Relaxed crystal structures

Hf15RuO32 (P1), relaxed in r2SCAN:
{"group": "P1", "cell": {"a": 9.481, "b": 8.529, "c": 9.432, "alpha": 110.88, "beta": 113.95, "gamma": 107.99}, "sites": [["Ru", "1a", 0.178, 0.2877, 0.138], ["Hf", "1a", 0.1673, 0.7586, 0.633], ["Hf", "1a", 0.6687, 0.259, 0.6342], ["Hf", "1a", 0.6625, 0.7584, 0.1342], ["Hf", "1a", 0.8367, 0.7438, 0.8713], ["Hf", "1a", 0.833, 0.2406, 0.3674], ["Hf", "1a", 0.3358, 0.7495, 0.3712], ["Hf", "1a", 0.3324, 0.241, 0.8644], ["Hf", "1a", 0.6261, 0.5071, 0.3439], ["Hf", "1a", 0.6285, 0.0082, 0.8445], ["Hf", "1a", 0.1267, 0.51, 0.8416], ["Hf", "1a", 0.1201, 0.0044, 0.3338], ["Hf", "1a", 0.375, 0.4907, 0.6528], ["Hf", "1a", 0.3703, 0.994, 0.1589], ["Hf", "1a", 0.8707, 0.492, 0.1578], ["Hf", "1a", 0.8789, 0.9947, 0.6665], ["O", "1a", 0.6315, 0.2861, 0.396], ["O", "1a", 0.6303, 0.7849, 0.8941], ["O", "1a", 0.1349, 0.2925, 0.9036], ["O", "1a", 0.1303, 0.7834, 0.3919], ["O", "1a", 0.3659, 0.7133, 0.601], ["O", "1a", 0.3591, 0.2133, 0.1024], ["O", "1a", 0.8592, 0.7093, 0.1019], ["O", "1a", 0.8703, 0.2128, 0.6049], ["O", "1a", 0.3921, 0.0377, 0.4083], ["O", "1a", 0.3891, 0.5344, 0.9008], ["O", "1a", 0.8986, 0.0414, 0.9152], ["O", "1a", 0.8893, 0.5391, 0.4066], ["O", "1a", 0.6133, 0.9632, 0.5985], ["O", "1a", 0.6079, 0.4593, 0.0963], ["O", "1a", 0.1086, 0.9353, 0.0931], ["O", "1a", 0.1109, 0.4628, 0.5933], ["O", "1a", 0.4124, 0.5437, 0.3079], ["O", "1a", 0.4126, 0.0429, 0.8013], ["O", "1a", 0.9113, 0.5402, 0.7994], ["O", "1a", 0.9091, 0.0408, 0.2993], ["O", "1a", 0.5882, 0.4567, 0.6958], ["O", "1a", 0.5871, 0.959, 0.1983], ["O", "1a", 0.0873, 0.4573, 0.1949], ["O", "1a", 0.0895, 0.9602, 0.6955], ["O", "1a", 0.2368, 0.2865, 0.3647], ["O", "1a", 0.2408, 0.7921, 0.88], ["O", "1a", 0.7408, 0.2921, 0.8813], ["O", "1a", 0.7365, 0.7906, 0.3817], ["O", "1a", 0.762, 0.7108, 0.6229], ["O", "1a", 0.7593, 0.2105, 0.1209], ["O", "1a", 0.2662, 0.707, 0.1217], ["O", "1a", 0.2599, 0.2096, 0.6148]]}

Hf15RuO32 (P1), no spin, relaxed in r2SCAN:
{"group": "P1", "cell": {"a": 9.491, "b": 8.443, "c": 9.472, "alpha": 110.7, "beta": 113.97, "gamma": 108.11}, "sites": [["Ru", "1a", 0.1728, 0.2601, 0.1303], ["Hf", "1a", 0.167, 0.7577, 0.633], ["Hf", "1a", 0.6668, 0.2581, 0.6326], ["Hf", "1a", 0.6667, 0.7566, 0.1323], ["Hf", "1a", 0.8331, 0.7446, 0.868], ["Hf", "1a", 0.834, 0.2416, 0.3678], ["Hf", "1a", 0.3319, 0.7388, 0.3675], ["Hf", "1a", 0.3324, 0.2424, 0.8671], ["Hf", "1a", 0.626, 0.507, 0.3405], ["Hf", "1a", 0.6256, 0.0079, 0.842], ["Hf", "1a", 0.1251, 0.5082, 0.8422], ["Hf", "1a", 0.1258, 0.0118, 0.3394], ["Hf", "1a", 0.3729, 0.4894, 0.654], ["Hf", "1a", 0.3762, 0.9944, 0.1602], ["Hf", "1a", 0.877, 0.4898, 0.1578], ["Hf", "1a", 0.8771, 0.9937, 0.664], ["O", "1a", 0.6322, 0.2862, 0.397], ["O", "1a", 0.6307, 0.7855, 0.8968], ["O", "1a", 0.1316, 0.2858, 0.9013], ["O", "1a", 0.1321, 0.7809, 0.3929], ["O", "1a", 0.368, 0.7137, 0.603], ["O", "1a", 0.3679, 0.2133, 0.0989], ["O", "1a", 0.8721, 0.7157, 0.1022], ["O", "1a", 0.8696, 0.2141, 0.6049], ["O", "1a", 0.3892, 0.0366, 0.4042], ["O", "1a", 0.3878, 0.5344, 0.904], ["O", "1a", 0.8902, 0.0379, 0.9082], ["O", "1a", 0.8894, 0.537, 0.4046], ["O", "1a", 0.6095, 0.9608, 0.5944], ["O", "1a", 0.6134, 0.4634, 0.0947], ["O", "1a", 0.1155, 0.9773, 0.0942], ["O", "1a", 0.1104, 0.4635, 0.596], ["O", "1a", 0.4046, 0.5298, 0.2986], ["O", "1a", 0.4114, 0.0436, 0.7985], ["O", "1a", 0.9124, 0.5455, 0.7997], ["O", "1a", 0.9099, 0.041, 0.3001], ["O", "1a", 0.5892, 0.4572, 0.7013], ["O", "1a", 0.5878, 0.9559, 0.2003], ["O", "1a", 0.0886, 0.446, 0.1971], ["O", "1a", 0.0873, 0.9562, 0.6963], ["O", "1a", 0.2406, 0.2917, 0.3783], ["O", "1a", 0.2446, 0.7937, 0.8825], ["O", "1a", 0.7447, 0.2927, 0.8809], ["O", "1a", 0.7367, 0.7909, 0.3805], ["O", "1a", 0.7548, 0.7065, 0.6182], ["O", "1a", 0.7547, 0.2069, 0.1185], ["O", "1a", 0.2548, 0.7071, 0.1194], ["O", "1a", 0.2548, 0.2055, 0.6155]]}

PdHf15O32 (P1), relaxed in r2SCAN:
{"group": "P1", "cell": {"a": 9.485, "b": 8.546, "c": 9.427, "alpha": 110.75, "beta": 114.05, "gamma": 108.04}, "sites": [["Pd", "1a", 0.1786, 0.2946, 0.1347], ["Hf", "1a", 0.1669, 0.7587, 0.6322], ["Hf", "1a", 0.6695, 0.2591, 0.635], ["Hf", "1a", 0.6607, 0.7581, 0.1333], ["Hf", "1a", 0.8382, 0.7427, 0.8723], ["Hf", "1a", 0.8331, 0.2398, 0.3672], ["Hf", "1a", 0.3353, 0.7516, 0.3721], ["Hf", "1a", 0.3326, 0.2407, 0.8627], ["Hf", "1a", 0.6257, 0.5052, 0.3439], ["Hf", "1a", 0.6289, 0.0091, 0.8459], ["Hf", "1a", 0.128, 0.5124, 0.8418], ["Hf", "1a", 0.1188, 0.0052, 0.3324], ["Hf", "1a", 0.3746, 0.4902, 0.6493], ["Hf", "1a", 0.3691, 0.9937, 0.1592], ["Hf", "1a", 0.8701, 0.4924, 0.1585], ["Hf", "1a", 0.8779, 0.9929, 0.6649], ["O", "1a", 0.6311, 0.2849, 0.395], ["O", "1a", 0.6323, 0.786, 0.8935], ["O", "1a", 0.1349, 0.2942, 0.9037], ["O", "1a", 0.1304, 0.7861, 0.3931], ["O", "1a", 0.367, 0.7165, 0.6034], ["O", "1a", 0.3549, 0.2108, 0.1002], ["O", "1a", 0.856, 0.7079, 0.1016], ["O", "1a", 0.8709, 0.2123, 0.6049], ["O", "1a", 0.3936, 0.038, 0.4098], ["O", "1a", 0.389, 0.5339, 0.8985], ["O", "1a", 0.907, 0.0416, 0.9184], ["O", "1a", 0.8884, 0.5397, 0.407], ["O", "1a", 0.6151, 0.9634, 0.601], ["O", "1a", 0.6059, 0.4572, 0.0963], ["O", "1a", 0.1081, 0.9249, 0.094], ["O", "1a", 0.111, 0.464, 0.5933], ["O", "1a", 0.4136, 0.5451, 0.3109], ["O", "1a", 0.4136, 0.044, 0.8025], ["O", "1a", 0.9111, 0.5386, 0.7982], ["O", "1a", 0.9075, 0.0392, 0.3001], ["O", "1a", 0.5888, 0.4563, 0.6956], ["O", "1a", 0.5863, 0.9593, 0.1962], ["O", "1a", 0.0906, 0.4673, 0.2068], ["O", "1a", 0.0893, 0.9614, 0.6932], ["O", "1a", 0.2326, 0.2855, 0.3624], ["O", "1a", 0.239, 0.7928, 0.8793], ["O", "1a", 0.7427, 0.2921, 0.8824], ["O", "1a", 0.7321, 0.788, 0.3799], ["O", "1a", 0.7621, 0.7108, 0.6231], ["O", "1a", 0.7601, 0.211, 0.1216], ["O", "1a", 0.2703, 0.7066, 0.1227], ["O", "1a", 0.2614, 0.2111, 0.614]]}

Hf15WO32 (P1), relaxed in r2SCAN:
{"group": "P1", "cell": {"a": 9.491, "b": 8.464, "c": 9.481, "alpha": 110.81, "beta": 113.92, "gamma": 108.06}, "sites": [["W", "1a", 0.1701, 0.2583, 0.1308], ["Hf", "1a", 0.167, 0.7578, 0.6331], ["Hf", "1a", 0.6669, 0.2581, 0.633], ["Hf", "1a", 0.6666, 0.7571, 0.1328], ["Hf", "1a", 0.8332, 0.7436, 0.8681], ["Hf", "1a", 0.8334, 0.2418, 0.3675], ["Hf", "1a", 0.3325, 0.741, 0.3677], ["Hf", "1a", 0.3331, 0.2423, 0.8671], ["Hf", "1a", 0.6257, 0.5075, 0.341], ["Hf", "1a", 0.6252, 0.0077, 0.8416], ["Hf", "1a", 0.125, 0.5082, 0.8417], ["Hf", "1a", 0.125, 0.0099, 0.3398], ["Hf", "1a", 0.3737, 0.4903, 0.6562], ["Hf", "1a", 0.3756, 0.9937, 0.16], ["Hf", "1a", 0.8762, 0.4908, 0.1585], ["Hf", "1a", 0.8764, 0.9931, 0.6623], ["O", "1a", 0.6321, 0.2867, 0.3975], ["O", "1a", 0.6311, 0.7861, 0.8972], ["O", "1a", 0.1321, 0.2873, 0.9014], ["O", "1a", 0.132, 0.783, 0.3942], ["O", "1a", 0.3676, 0.713, 0.6025], ["O", "1a", 0.368, 0.2128, 0.0999], ["O", "1a", 0.8699, 0.7146, 0.1028], ["O", "1a", 0.8691, 0.2138, 0.6046], ["O", "1a", 0.3892, 0.0368, 0.4047], ["O", "1a", 0.3884, 0.5352, 0.9045], ["O", "1a", 0.8897, 0.0389, 0.9076], ["O", "1a", 0.8894, 0.5373, 0.405], ["O", "1a", 0.6096, 0.9616, 0.5945], ["O", "1a", 0.6122, 0.4635, 0.0952], ["O", "1a", 0.1131, 0.9703, 0.0944], ["O", "1a", 0.1102, 0.4634, 0.5957], ["O", "1a", 0.4057, 0.5339, 0.2976], ["O", "1a", 0.4112, 0.0431, 0.7982], ["O", "1a", 0.9119, 0.5444, 0.7996], ["O", "1a", 0.9105, 0.042, 0.3001], ["O", "1a", 0.5893, 0.4574, 0.7018], ["O", "1a", 0.5882, 0.9566, 0.2009], ["O", "1a", 0.0879, 0.449, 0.1971], ["O", "1a", 0.088, 0.957, 0.6981], ["O", "1a", 0.243, 0.2926, 0.38], ["O", "1a", 0.2442, 0.7933, 0.8821], ["O", "1a", 0.7442, 0.2927, 0.8813], ["O", "1a", 0.7394, 0.7918, 0.3813], ["O", "1a", 0.7555, 0.7072, 0.6189], ["O", "1a", 0.7547, 0.2071, 0.1186], ["O", "1a", 0.2558, 0.7071, 0.1193], ["O", "1a", 0.2554, 0.2061, 0.6167]]}

BiHf15O32 (P1), relaxed in r2SCAN:
{"group": "P1", "cell": {"a": 10.281, "b": 10.398, "c": 10.643, "alpha": 90.03, "beta": 99.29, "gamma": 89.98}, "sites": [["Bi", "1a", 0.1194, 0.016, 0.1464], ["Bi", "1a", 0.6147, 0.5185, 0.6477], ["Hf", "1a", 0.6114, 0.0195, 0.1464], ["Hf", "1a", 0.1118, 0.5206, 0.1449], ["Hf", "1a", 0.1113, 0.0207, 0.646], ["Hf", "1a", 0.6139, 0.5185, 0.1458], ["Hf", "1a", 0.6121, 0.0226, 0.6468], ["Hf", "1a", 0.1122, 0.5213, 0.6458], ["Hf", "1a", 0.3861, 0.4802, 0.3512], ["Hf", "1a", 0.8895, 0.4783, 0.3528], ["Hf", "1a", 0.3936, 0.9793, 0.3577], ["Hf", "1a", 0.8874, 0.9788, 0.3543], ["Hf", "1a", 0.3852, 0.479, 0.8545], ["Hf", "1a", 0.8927, 0.4776, 0.8586], ["Hf", "1a", 0.3865, 0.9798, 0.8547], ["Hf", "1a", 0.8862, 0.9789, 0.8535], ["Hf", "1a", 0.1113, 0.2294, 0.3962], ["Hf", "1a", 0.6147, 0.2282, 0.3949], ["Hf", "1a", 0.1112, 0.727, 0.3965], ["Hf", "1a", 0.6136, 0.7295, 0.3928], ["Hf", "1a", 0.1117, 0.2293, 0.8949], ["Hf", "1a", 0.6137, 0.2284, 0.8983], ["Hf", "1a", 0.1102, 0.7302, 0.8951], ["Hf", "1a", 0.6101, 0.7326, 0.8966], ["Hf", "1a", 0.39, 0.272, 0.1036], ["Hf", "1a", 0.8893, 0.2682, 0.1047], ["Hf", "1a", 0.3899, 0.7669, 0.1026], ["Hf", "1a", 0.8848, 0.7693, 0.1039], ["Hf", "1a", 0.3843, 0.2696, 0.6042], ["Hf", "1a", 0.8907, 0.2672, 0.6021], ["Hf", "1a", 0.3855, 0.7741, 0.602], ["Hf", "1a", 0.8912, 0.773, 0.6052], ["O", "1a", 0.0296, 0.3726, 0.2604], ["O", "1a", 0.527, 0.3715, 0.2626], ["O", "1a", 0.0144, 0.8591, 0.2671], ["O", "1a", 0.5363, 0.8706, 0.2638], ["O", "1a", 0.0245, 0.3716, 0.7605], ["O", "1a", 0.5259, 0.3706, 0.7602], ["O", "1a", 0.0258, 0.8722, 0.7578], ["O", "1a", 0.5227, 0.8712, 0.7606], ["O", "1a", 0.4757, 0.1298, 0.2397], ["O", "1a", 0.9647, 0.137, 0.2499], ["O", "1a", 0.4764, 0.6282, 0.237], ["O", "1a", 0.9734, 0.6236, 0.2372], ["O", "1a", 0.4727, 0.1297, 0.7396], ["O", "1a", 0.9747, 0.128, 0.7366], ["O", "1a", 0.4747, 0.629, 0.7362], ["O", "1a", 0.9748, 0.6295, 0.7393], ["O", "1a", 0.0262, 0.3787, 0.0107], ["O", "1a", 0.5264, 0.3789, 0.0108], ["O", "1a", 0.0115, 0.8654, -0.0029], ["O", "1a", 0.5244, 0.8778, 0.0107], ["O", "1a", 0.0267, 0.3787, 0.5106], ["O", "1a", 0.5249, 0.381, 0.5111], ["O", "1a", 0.0262, 0.8789, 0.5125], ["O", "1a", 0.5252, 0.8804, 0.5117], ["O", "1a", 0.4778, 0.1244, 0.491], ["O", "1a", 0.9753, 0.1201, 0.4917], ["O", "1a", 0.4736, 0.6235, 0.4848], ["O", "1a", 0.9748, 0.6207, 0.4893], ["O", "1a", 0.4748, 0.1206, 0.9894], ["O", "1a", 0.9638, 0.1297, 0.9772], ["O", "1a", 0.4736, 0.6204, 0.986], ["O", "1a", 0.9736, 0.6175, 0.9893], ["O", "1a", 0.2231, 0.0861, 0.34], ["O", "1a", 0.7138, 0.0825, 0.3283], ["O", "1a", 0.2154, 0.5847, 0.3262], ["O", "1a", 0.7172, 0.5842, 0.3259], ["O", "1a", 0.2138, 0.082, 0.829], ["O", "1a", 0.7132, 0.0847, 0.8258], ["O", "1a", 0.2147, 0.5827, 0.8271], ["O", "1a", 0.7177, 0.586, 0.8274], ["O", "1a", 0.2881, 0.4209, 0.1703], ["O", "1a", 0.7851, 0.4135, 0.1742], ["O", "1a", 0.3066, 0.9147, 0.1783], ["O", "1a", 0.7841, 0.9168, 0.1728], ["O", "1a", 0.2858, 0.4185, 0.6716], ["O", "1a", 0.7908, 0.4161, 0.6741], ["O", "1a", 0.2849, 0.9183, 0.672], ["O", "1a", 0.7834, 0.9151, 0.6738], ["O", "1a", 0.2172, 0.1802, 0.0736], ["O", "1a", 0.715, 0.1655, 0.0771], ["O", "1a", 0.2133, 0.6691, 0.0771], ["O", "1a", 0.7139, 0.6639, 0.0753], ["O", "1a", 0.213, 0.1703, 0.5813], ["O", "1a", 0.7169, 0.1665, 0.5775], ["O", "1a", 0.2152, 0.6669, 0.5786], ["O", "1a", 0.7151, 0.6677, 0.5755], ["O", "1a", 0.287, 0.3345, 0.4227], ["O", "1a", 0.7854, 0.3342, 0.4238], ["O", "1a", 0.2843, 0.8338, 0.4224], ["O", "1a", 0.7851, 0.8336, 0.4267], ["O", "1a", 0.2867, 0.3341, 0.9188], ["O", "1a", 0.7819, 0.3381, 0.924], ["O", "1a", 0.2832, 0.8342, 0.9226], ["O", "1a", 0.7754, 0.8385, 0.9243]]}

Hf15AsO32 (P1), relaxed in r2SCAN:
{"group": "P1", "cell": {"a": 10.245, "b": 10.288, "c": 10.661, "alpha": 90.16, "beta": 99.16, "gamma": 90.51}, "sites": [["As", "1a", 0.1496, 0.0285, 0.1575], ["As", "1a", 0.6276, 0.5136, 0.665], ["Hf", "1a", 0.6106, 0.0195, 0.145], ["Hf", "1a", 0.111, 0.5215, 0.145], ["Hf", "1a", 0.1135, 0.0205, 0.6446], ["Hf", "1a", 0.6195, 0.5191, 0.1442], ["Hf", "1a", 0.6133, 0.0237, 0.649], ["Hf", "1a", 0.1124, 0.5237, 0.6466], ["Hf", "1a", 0.3855, 0.4889, 0.3529], ["Hf", "1a", 0.8896, 0.48, 0.3529], ["Hf", "1a", 0.3952, 0.9829, 0.3592], ["Hf", "1a", 0.8879, 0.9784, 0.3548], ["Hf", "1a", 0.3845, 0.4769, 0.8541], ["Hf", "1a", 0.8915, 0.4761, 0.8605], ["Hf", "1a", 0.3853, 0.9802, 0.8524], ["Hf", "1a", 0.8897, 0.9789, 0.8571], ["Hf", "1a", 0.1102, 0.2322, 0.3972], ["Hf", "1a", 0.618, 0.2296, 0.3938], ["Hf", "1a", 0.1086, 0.7315, 0.3954], ["Hf", "1a", 0.6084, 0.726, 0.3915], ["Hf", "1a", 0.1078, 0.2266, 0.8956], ["Hf", "1a", 0.6147, 0.229, 0.8989], ["Hf", "1a", 0.108, 0.7331, 0.8954], ["Hf", "1a", 0.6123, 0.7317, 0.8922], ["Hf", "1a", 0.3907, 0.2737, 0.1079], ["Hf", "1a", 0.8937, 0.2626, 0.1085], ["Hf", "1a", 0.3881, 0.769, 0.0997], ["Hf", "1a", 0.8896, 0.7753, 0.1051], ["Hf", "1a", 0.3902, 0.2771, 0.6049], ["Hf", "1a", 0.8891, 0.2691, 0.6045], ["Hf", "1a", 0.3888, 0.7704, 0.5974], ["Hf", "1a", 0.884, 0.7694, 0.6067], ["O", "1a", 0.0318, 0.3751, 0.263], ["O", "1a", 0.5261, 0.3727, 0.269], ["O", "1a", 0.0134, 0.8631, 0.2688], ["O", "1a", 0.5229, 0.8699, 0.2629], ["O", "1a", 0.0183, 0.3706, 0.7613], ["O", "1a", 0.5345, 0.3768, 0.764], ["O", "1a", 0.0232, 0.871, 0.7565], ["O", "1a", 0.5202, 0.8674, 0.7601], ["O", "1a", 0.4763, 0.1297, 0.238], ["O", "1a", 0.9627, 0.1387, 0.2564], ["O", "1a", 0.4787, 0.626, 0.2258], ["O", "1a", 0.9718, 0.6253, 0.236], ["O", "1a", 0.4743, 0.1319, 0.7383], ["O", "1a", 0.9749, 0.1268, 0.7366], ["O", "1a", 0.4891, 0.6152, 0.7154], ["O", "1a", 0.9723, 0.6268, 0.7391], ["O", "1a", 0.0287, 0.3766, 0.0128], ["O", "1a", 0.5249, 0.3794, 0.0141], ["O", "1a", 0.0143, 0.868, -0.0024], ["O", "1a", 0.5249, 0.878, 0.0101], ["O", "1a", 0.0284, 0.3788, 0.5127], ["O", "1a", 0.5324, 0.4153, 0.5327], ["O", "1a", 0.0205, 0.8776, 0.5144], ["O", "1a", 0.525, 0.8878, 0.5115], ["O", "1a", 0.4772, 0.1345, 0.488], ["O", "1a", 0.9759, 0.1225, 0.4948], ["O", "1a", 0.4506, 0.6485, 0.46], ["O", "1a", 0.9717, 0.622, 0.4901], ["O", "1a", 0.4739, 0.1221, 0.9885], ["O", "1a", 0.9623, 0.1321, 0.9768], ["O", "1a", 0.4709, 0.6258, 0.9758], ["O", "1a", 0.9729, 0.6176, 0.9889], ["O", "1a", 0.2228, 0.097, 0.3162], ["O", "1a", 0.7123, 0.0841, 0.3276], ["O", "1a", 0.2132, 0.5911, 0.3212], ["O", "1a", 0.7187, 0.5879, 0.3224], ["O", "1a", 0.2158, 0.0879, 0.8234], ["O", "1a", 0.7151, 0.0873, 0.8255], ["O", "1a", 0.2178, 0.5883, 0.8228], ["O", "1a", 0.7141, 0.582, 0.8178], ["O", "1a", 0.2846, 0.4158, 0.1751], ["O", "1a", 0.7851, 0.4072, 0.1795], ["O", "1a", 0.2942, 0.9239, 0.1748], ["O", "1a", 0.7777, 0.9098, 0.1797], ["O", "1a", 0.2806, 0.4096, 0.6796], ["O", "1a", 0.7741, 0.4141, 0.6787], ["O", "1a", 0.2831, 0.9131, 0.6744], ["O", "1a", 0.7775, 0.9068, 0.6803], ["O", "1a", 0.2194, 0.1602, 0.0742], ["O", "1a", 0.7166, 0.1613, 0.0762], ["O", "1a", 0.2151, 0.6667, 0.0737], ["O", "1a", 0.7182, 0.6586, 0.0672], ["O", "1a", 0.221, 0.1625, 0.5703], ["O", "1a", 0.7178, 0.1638, 0.5757], ["O", "1a", 0.2167, 0.6629, 0.5736], ["O", "1a", 0.6966, 0.6423, 0.5784], ["O", "1a", 0.2914, 0.3418, 0.4286], ["O", "1a", 0.7862, 0.3385, 0.4296], ["O", "1a", 0.2757, 0.8498, 0.4254], ["O", "1a", 0.778, 0.8341, 0.4353], ["O", "1a", 0.2828, 0.337, 0.9286], ["O", "1a", 0.7813, 0.3414, 0.931], ["O", "1a", 0.2809, 0.8394, 0.9252], ["O", "1a", 0.7745, 0.8429, 0.929]]}

Hf15OsO32 (P1), relaxed in r2SCAN:
{"group": "P1", "cell": {"a": 9.497, "b": 8.445, "c": 9.478, "alpha": 110.7, "beta": 114.04, "gamma": 108.05}, "sites": [["Os", "1a", 0.1722, 0.2594, 0.1295], ["Hf", "1a", 0.1672, 0.7579, 0.6332], ["Hf", "1a", 0.6671, 0.2582, 0.6329], ["Hf", "1a", 0.6666, 0.7567, 0.1324], ["Hf", "1a", 0.8329, 0.7442, 0.868], ["Hf", "1a", 0.834, 0.2417, 0.3679], ["Hf", "1a", 0.3325, 0.7402, 0.3682], ["Hf", "1a", 0.333, 0.2425, 0.8669], ["Hf", "1a", 0.6264, 0.5074, 0.3408], ["Hf", "1a", 0.6257, 0.0079, 0.8422], ["Hf", "1a", 0.1254, 0.5086, 0.8423], ["Hf", "1a", 0.1254, 0.0116, 0.3394], ["Hf", "1a", 0.3728, 0.4892, 0.6539], ["Hf", "1a", 0.3763, 0.9947, 0.1604], ["Hf", "1a", 0.8771, 0.49, 0.158], ["Hf", "1a", 0.8774, 0.9936, 0.6641], ["O", "1a", 0.6324, 0.2865, 0.3972], ["O", "1a", 0.6308, 0.7855, 0.897], ["O", "1a", 0.1319, 0.2863, 0.9021], ["O", "1a", 0.1324, 0.7811, 0.3928], ["O", "1a", 0.3678, 0.7136, 0.6029], ["O", "1a", 0.3679, 0.2128, 0.0979], ["O", "1a", 0.8717, 0.7157, 0.1025], ["O", "1a", 0.8696, 0.2141, 0.6052], ["O", "1a", 0.3893, 0.0369, 0.4043], ["O", "1a", 0.3879, 0.5344, 0.9039], ["O", "1a", 0.8898, 0.0384, 0.9084], ["O", "1a", 0.8896, 0.5374, 0.4048], ["O", "1a", 0.6095, 0.9608, 0.5945], ["O", "1a", 0.6136, 0.4637, 0.095], ["O", "1a", 0.1153, 0.9766, 0.0939], ["O", "1a", 0.1103, 0.4637, 0.5963], ["O", "1a", 0.4046, 0.5297, 0.2995], ["O", "1a", 0.4116, 0.0434, 0.7989], ["O", "1a", 0.9126, 0.5452, 0.8008], ["O", "1a", 0.9099, 0.041, 0.301], ["O", "1a", 0.5893, 0.4575, 0.7007], ["O", "1a", 0.5878, 0.9563, 0.1997], ["O", "1a", 0.0882, 0.446, 0.1959], ["O", "1a", 0.0876, 0.9569, 0.6956], ["O", "1a", 0.2396, 0.2918, 0.3785], ["O", "1a", 0.2437, 0.7936, 0.8822], ["O", "1a", 0.7437, 0.2926, 0.8807], ["O", "1a", 0.7361, 0.791, 0.3806], ["O", "1a", 0.7565, 0.707, 0.6189], ["O", "1a", 0.7556, 0.2073, 0.119], ["O", "1a", 0.2564, 0.7075, 0.12], ["O", "1a", 0.2558, 0.2056, 0.6157]]}

AuHf15O32 (P1), relaxed in r2SCAN:
{"group": "P1", "cell": {"a": 10.284, "b": 10.34, "c": 10.645, "alpha": 90.49, "beta": 99.38, "gamma": 90.34}, "sites": [["Au", "1a", 0.1233, 0.0017, 0.1707], ["Au", "1a", 0.6248, 0.5096, 0.6676], ["Hf", "1a", 0.6101, 0.0227, 0.1459], ["Hf", "1a", 0.1133, 0.5225, 0.1453], ["Hf", "1a", 0.1135, 0.02, 0.645], ["Hf", "1a", 0.6169, 0.5164, 0.1441], ["Hf", "1a", 0.6124, 0.0244, 0.6471], ["Hf", "1a", 0.1109, 0.5211, 0.6461], ["Hf", "1a", 0.3863, 0.4851, 0.3525], ["Hf", "1a", 0.8877, 0.4767, 0.3519], ["Hf", "1a", 0.3932, 0.9791, 0.3557], ["Hf", "1a", 0.8795, 0.9723, 0.3592], ["Hf", "1a", 0.3852, 0.4824, 0.8526], ["Hf", "1a", 0.8973, 0.4777, 0.86], ["Hf", "1a", 0.3858, 0.9808, 0.8531], ["Hf", "1a", 0.888, 0.9844, 0.8589], ["Hf", "1a", 0.1116, 0.2288, 0.3919], ["Hf", "1a", 0.6129, 0.2321, 0.3944], ["Hf", "1a", 0.109, 0.7249, 0.4015], ["Hf", "1a", 0.6071, 0.7238, 0.3932], ["Hf", "1a", 0.1159, 0.2273, 0.8987], ["Hf", "1a", 0.6148, 0.2297, 0.9003], ["Hf", "1a", 0.1123, 0.7335, 0.8988], ["Hf", "1a", 0.6121, 0.7376, 0.8953], ["Hf", "1a", 0.3844, 0.2719, 0.1025], ["Hf", "1a", 0.8943, 0.2637, 0.102], ["Hf", "1a", 0.391, 0.7679, 0.1009], ["Hf", "1a", 0.8853, 0.7701, 0.1106], ["Hf", "1a", 0.3858, 0.2735, 0.6013], ["Hf", "1a", 0.8921, 0.2653, 0.6003], ["Hf", "1a", 0.3878, 0.7715, 0.5977], ["Hf", "1a", 0.884, 0.7693, 0.6124], ["O", "1a", 0.0259, 0.3634, 0.2586], ["O", "1a", 0.5263, 0.3727, 0.2654], ["O", "1a", -0.0037, 0.8457, 0.2814], ["O", "1a", 0.5246, 0.8692, 0.2618], ["O", "1a", 0.0233, 0.3714, 0.7597], ["O", "1a", 0.5332, 0.3735, 0.7599], ["O", "1a", 0.0224, 0.8719, 0.7692], ["O", "1a", 0.5223, 0.8712, 0.7601], ["O", "1a", 0.4751, 0.1292, 0.2387], ["O", "1a", 0.9742, 0.1143, 0.2346], ["O", "1a", 0.4783, 0.6257, 0.2298], ["O", "1a", 0.9714, 0.6156, 0.2352], ["O", "1a", 0.4735, 0.1338, 0.7386], ["O", "1a", 0.975, 0.1249, 0.7314], ["O", "1a", 0.4807, 0.6235, 0.727], ["O", "1a", 0.9757, 0.6282, 0.7414], ["O", "1a", 0.0268, 0.3839, 0.0103], ["O", "1a", 0.526, 0.3811, 0.0089], ["O", "1a", 0.0221, 0.8863, 0.0238], ["O", "1a", 0.527, 0.8794, 0.0097], ["O", "1a", 0.0291, 0.3769, 0.5093], ["O", "1a", 0.5258, 0.3963, 0.5177], ["O", "1a", 0.0188, 0.8762, 0.5227], ["O", "1a", 0.5233, 0.885, 0.5106], ["O", "1a", 0.4755, 0.1288, 0.4882], ["O", "1a", 0.9745, 0.1213, 0.4838], ["O", "1a", 0.4546, 0.6411, 0.4669], ["O", "1a", 0.9718, 0.6189, 0.492], ["O", "1a", 0.4751, 0.1224, 0.9886], ["O", "1a", 0.9598, 0.1385, 0.9706], ["O", "1a", 0.473, 0.6268, 0.9795], ["O", "1a", 0.9744, 0.6264, 0.9888], ["O", "1a", 0.2235, 0.0915, 0.3228], ["O", "1a", 0.7136, 0.0874, 0.3263], ["O", "1a", 0.211, 0.5842, 0.3268], ["O", "1a", 0.7184, 0.586, 0.3237], ["O", "1a", 0.2164, 0.0854, 0.8238], ["O", "1a", 0.7132, 0.0867, 0.8257], ["O", "1a", 0.2158, 0.5887, 0.8267], ["O", "1a", 0.7219, 0.592, 0.8237], ["O", "1a", 0.2872, 0.4227, 0.1721], ["O", "1a", 0.7837, 0.4071, 0.176], ["O", "1a", 0.2954, 0.9156, 0.1734], ["O", "1a", 0.7736, 0.909, 0.1793], ["O", "1a", 0.2845, 0.4161, 0.6736], ["O", "1a", 0.7929, 0.416, 0.6751], ["O", "1a", 0.2836, 0.9143, 0.6744], ["O", "1a", 0.7795, 0.9121, 0.68], ["O", "1a", 0.2161, 0.1832, 0.0696], ["O", "1a", 0.7178, 0.1621, 0.075], ["O", "1a", 0.2155, 0.6688, 0.0775], ["O", "1a", 0.7159, 0.6593, 0.0692], ["O", "1a", 0.2163, 0.1637, 0.5718], ["O", "1a", 0.7168, 0.1657, 0.5761], ["O", "1a", 0.2157, 0.6649, 0.5792], ["O", "1a", 0.7057, 0.6532, 0.5778], ["O", "1a", 0.2878, 0.335, 0.4222], ["O", "1a", 0.7854, 0.3347, 0.4258], ["O", "1a", 0.2747, 0.8442, 0.4243], ["O", "1a", 0.7757, 0.8334, 0.4375], ["O", "1a", 0.2868, 0.3401, 0.9181], ["O", "1a", 0.7815, 0.3434, 0.9265], ["O", "1a", 0.2843, 0.8373, 0.9246], ["O", "1a", 0.7842, 0.839, 0.9294]]}
